Relaxed crystal structures

CaMoO3 (Pnma), relaxed in PBEsol:
{"group": "Pnma", "cell": {"a": 5.565, "b": 7.722, "c": 5.388}, "sites": [["Ca", "4c", 0.0518, 0.25, 0.4888], ["Mo", "4a", 0, 0, 0], ["O", "4c", 0.4804, 0.25, 0.5784], ["O", "8d", 0.2089, 0.5408, 0.7053]]}

La2MgMoO6 (P-1), relaxed in r2SCAN+U:
{"group": "P-1", "cell": {"a": 5.598, "b": 5.604, "c": 5.607, "alpha": 119.79, "beta": 118.8, "gamma": 90.17}, "sites": [["La", "2i", 0.2357, 0.7377, 0.4898], ["Mg", "1a", 0, 0, 0], ["Mo", "1e", 0.5, 0.5, 0], ["O", "2i", 0.1912, 0.3008, 0.9862], ["O", "2i", 0.1987, 0.3063, 0.4966], ["O", "2i", 0.3488, 0.8392, 0.0887]]}
